Relaxed structures: RaAgPoF

Films of RaAgPoF with (100) faces were cut to different thicknesses. Each has the bulk's composition, and bare surfaces. Indices refer to the conventional cell of the ordered crystal (P4/nmm). The in-plane lattice was held at the bulk's, and all atoms relaxed.

RaAgPoF (P4/nmm), relaxed in N12 (VASP):
{"group": "P4/nmm", "origin": 2, "cell": {"a": 4.712, "c": 9.715}, "sites": [["Ag", "2a", 0.25, 0.75, 0], ["F", "2b", 0.25, 0.75, 0.5], ["Po", "2c", 0.25, 0.25, 0.1838], ["Ra", "2c", 0.25, 0.25, 0.6456]]}

The (100) surface of RaAgPoF (P4/nmm), 4.7 Å film, relaxed in HSE06 (VASP):
8
Lattice="4.7223 0 0 0 9.9912 0 0 0 15.3412" pbc="T T F"
Po 0 1.162 5.74
F 2.361 5.651 6.921
Ag 2.361 9.925 6.862
Ra 0 6.791 7.452
Ra 2.361 3.201 7.889
F 0 4.34 8.42
Ag 0 0.066 8.479
Po 2.361 8.829 9.602

The (100) surface of RaAgPoF (P4/nmm), 4.7 Å film, relaxed in PBEsol (VASP):
8
Lattice="4.6823 0 0 0 9.5926 0 0 0 15.3412" pbc="T T F"
Po 0 1.043 5.697
F 2.341 5.416 6.904
Ag 2.341 9.51 6.892
Ra 0 6.559 7.343
Ra 2.341 3.034 7.998
Ag 0 0.082 8.45
F 0 4.177 8.438
Po 2.341 8.55 9.644

The (100) surface of RaAgPoF (P4/nmm), 4.7 Å film, relaxed in r2SCAN (VASP):
8
Lattice="4.7408 0 0 0 9.8465 0 0 0 15.3412" pbc="T T F"
Po 0 1.135 5.714
F 2.37 5.55 6.91
Ag 2.37 9.793 6.893
Ra 0 6.706 7.351
Ra 2.37 3.14 7.99
Ag 0 0.053 8.448
F 0 4.296 8.431
Po 2.37 8.711 9.627

The (100) surface of RaAgPoF (P4/nmm), 4.7 Å film, relaxed in N12 (VASP):
8
Lattice="4.7115 0 0 0 9.7156 0 0 0 15.3412" pbc="T T F"
Po 0 0.911 5.618
Ag 2.356 9.552 6.872
F 2.356 5.553 7.011
Ra 0 6.673 7.497
Ra 2.356 3.042 7.844
F 0 4.163 8.33
Ag 0 0.163 8.469
Po 2.356 8.805 9.723

The (100) surface of RaAgPoF (P4/nmm), 7.0 Å film, relaxed in HSE06 (VASP):
12
Lattice="4.7223 0 0 0 9.9912 0 0 0 17.6824" pbc="T T F"
Po 0 1.641 6.227
F 2.361 5.177 6.642
Ra 0 6.251 6.629
Ag 2.361 0.27 7.014
Ag 0 0.355 8.841
Ra 2.361 3.367 8.841
F 0 4.872 8.841
Po 2.361 8.004 8.841
Ag 2.361 0.27 10.668
F 2.361 5.177 11.041
Ra 0 6.251 11.053
Po 0 1.641 11.455

The (100) surface of RaAgPoF (P4/nmm), 7.0 Å film, relaxed in PBEsol (VASP):
12
Lattice="4.6823 0 0 0 9.5926 0 0 0 17.6824" pbc="T T F"
Po 0 1.571 6.234
F 2.341 4.956 6.605
Ra 0 6.027 6.598
Ag 2.341 0.267 7.114
Ag 0 0.325 8.841
Ra 2.341 3.262 8.841
F 0 4.706 8.841
Po 2.341 7.614 8.841
Ag 2.341 0.267 10.568
F 2.341 4.956 11.078
Ra 0 6.027 11.084
Po 0 1.571 11.448

The (100) surface of RaAgPoF (P4/nmm), 7.0 Å film, relaxed in r2SCAN (VASP):
12
Lattice="4.7408 0 0 0 9.8465 0 0 0 17.6824" pbc="T T F"
Po 0 1.617 6.211
F 2.37 5.077 6.614
Ra 0 6.151 6.584
Ag 2.37 0.284 7.106
Ag 0 0.388 8.841
Ra 2.37 3.358 8.841
F 0 4.812 8.841
Po 2.37 7.83 8.841
Ag 2.37 0.284 10.576
F 2.37 5.077 11.068
Ra 0 6.151 11.098
Po 0 1.617 11.472

The (100) surface of RaAgPoF (P4/nmm), 7.0 Å film, relaxed in N12 (VASP):
12
Lattice="4.7115 0 0 0 9.7156 0 0 0 17.6824" pbc="T T F"
Po 0 1.612 6.204
F 2.356 5.018 6.624
Ra 0 6.048 6.603
Ag 2.356 0.297 7.093
Ag 0 0.37 8.841
Ra 2.356 3.275 8.841
F 0 4.742 8.841
Po 2.356 7.744 8.841
Ag 2.356 0.297 10.589
F 2.356 5.018 11.058
Ra 0 6.048 11.079
Po 0 1.612 11.478

The (100) surface of RaAgPoF (P4/nmm), 9.4 Å film, relaxed in N12 (VASP):
16
Lattice="4.7115 0 0 0 9.7156 0 0 0 20.0236" pbc="T T F"
Po 0 0.651 6.125
F 2.356 5.546 6.135
Ra 0 6.696 6.543
Ag 2.356 9.486 7.483
F 0 4.383 7.622
Ra 2.356 3.277 7.69
Ag 0 9.456 9.134
Po 2.356 7.401 9.449
Po 0 2.314 10.574
Ag 2.356 0.26 10.89
Ra 0 6.439 12.334
F 2.356 5.333 12.401
Ag 0 0.23 12.54
Ra 2.356 3.02 13.481
F 0 4.169 13.888
Po 2.356 9.064 13.899
